Relaxed point defects in W7Mo (R-3m)

Each is one defect in a periodic cell, named by the atoms that it adds and removes. Nearby atoms may have rearranged, and its site needn't be the most stable one. Unless it was free, the lattice is the bulk crystal's, which may come from another functional.

One W vacancy (Mo8W55), relaxed in r2SCAN:
63
Lattice="0 10.3419 3.6565 8.9563 -5.1709 3.6565 8.9563 5.1709 -3.6565" pbc="T T T"
W 6.735 3.888 -1.379
W 11.178 3.888 -1.379
W 8.956 7.736 -1.379
Mo 4.478 2.585 -0.458
W 8.956 2.612 -0.472
Mo 13.435 2.585 -0.458
W 6.74 6.451 -0.472
W 11.173 6.451 -0.472
Mo 8.956 10.342 -0.458
Mo 8.956 5.171 0.434
W 2.218 1.281 0.468
W 6.714 1.29 0.459
W 11.198 1.29 0.459
W 15.695 1.281 0.468
W 4.475 5.17 0.459
W 13.438 5.17 0.459
W 6.717 9.053 0.459
W 11.196 9.053 0.459
W 8.956 12.952 0.468
W 4.472 -0.002 1.371
W 8.956 0 1.373
W 13.441 -0.002 1.371
W 2.234 3.874 1.371
W 6.721 3.88 1.365
W 11.192 3.88 1.365
W 15.678 3.874 1.371
W 4.478 7.757 1.373
W 8.956 7.752 1.365
W 13.435 7.757 1.373
W 6.719 11.641 1.371
W 11.194 11.641 1.371
W 6.714 -1.291 2.284
W 11.198 -1.291 2.284
W 4.48 2.587 2.285
W 8.956 2.585 2.29
W 13.432 2.587 2.285
W 2.239 6.46 2.284
W 6.717 6.464 2.29
W 11.196 6.464 2.29
W 15.674 6.46 2.284
W 4.481 10.344 2.284
W 8.956 10.34 2.285
W 13.432 10.344 2.284
W 8.956 -2.609 3.217
W 6.719 1.292 3.2
W 11.194 1.292 3.2
W 4.478 5.173 3.2
Mo 8.956 5.171 3.195
W 13.434 5.173 3.2
W 6.716 9.048 3.2
W 11.197 9.048 3.2
W 2.218 9.061 3.217
W 15.694 9.061 3.217
Mo 8.956 0.005 4.114
W 6.717 3.878 4.11
W 11.196 3.878 4.11
Mo 4.483 7.754 4.114
W 8.956 7.757 4.11
Mo 13.43 7.754 4.114
W 8.956 2.588 5.032
W 6.719 6.463 5.032
W 11.193 6.463 5.032
W 8.956 5.171 5.968

One Mo vacancy (Mo7W56), relaxed in r2SCAN:
63
Lattice="0 10.3419 3.6565 8.9563 -5.1709 3.6565 8.9563 5.1709 -3.6565" pbc="T T T"
W 8.956 5.171 -2.26
W 6.738 3.89 -1.354
W 11.175 3.89 -1.354
W 8.956 7.733 -1.354
Mo 4.473 2.583 -0.46
Mo 13.439 2.583 -0.46
Mo 8.956 10.348 -0.46
W 8.956 2.609 -0.447
W 6.738 6.452 -0.447
W 11.175 6.452 -0.447
W 2.238 1.292 0.46
W 6.718 1.298 0.457
W 11.194 1.298 0.457
W 15.675 1.292 0.46
W 4.484 5.169 0.457
W 13.429 5.169 0.457
W 6.722 9.045 0.457
W 11.191 9.045 0.457
W 8.956 12.929 0.46
W 4.481 -0.002 1.369
W 8.956 -0.003 1.375
W 13.432 -0.002 1.369
W 2.239 3.882 1.369
W 6.734 3.888 1.363
W 11.179 3.888 1.363
W 15.674 3.882 1.369
W 8.956 7.737 1.363
W 4.476 7.758 1.375
W 13.437 7.758 1.375
W 6.714 11.633 1.369
W 11.199 11.633 1.369
W 6.716 -1.294 2.286
W 11.197 -1.294 2.286
W 4.478 2.585 2.283
W 8.956 2.612 2.271
W 13.435 2.585 2.283
W 2.237 6.463 2.286
W 6.74 6.451 2.271
W 11.173 6.451 2.271
W 15.675 6.463 2.286
W 4.478 10.344 2.286
W 8.956 10.342 2.283
W 13.435 10.344 2.286
W 8.956 -2.581 3.196
W 6.717 1.288 3.203
W 11.196 1.288 3.203
W 4.474 5.173 3.203
Mo 8.956 5.171 3.178
W 13.438 5.173 3.203
W 2.243 9.047 3.196
W 15.67 9.047 3.196
W 6.714 9.052 3.203
W 11.199 9.052 3.203
Mo 8.956 0 4.114
W 6.721 3.88 4.108
W 11.192 3.88 4.108
Mo 4.478 7.756 4.114
W 8.956 7.752 4.108
Mo 13.435 7.756 4.114
W 8.956 2.581 5.031
W 6.713 6.466 5.031
W 11.199 6.466 5.031
W 8.956 5.171 5.937
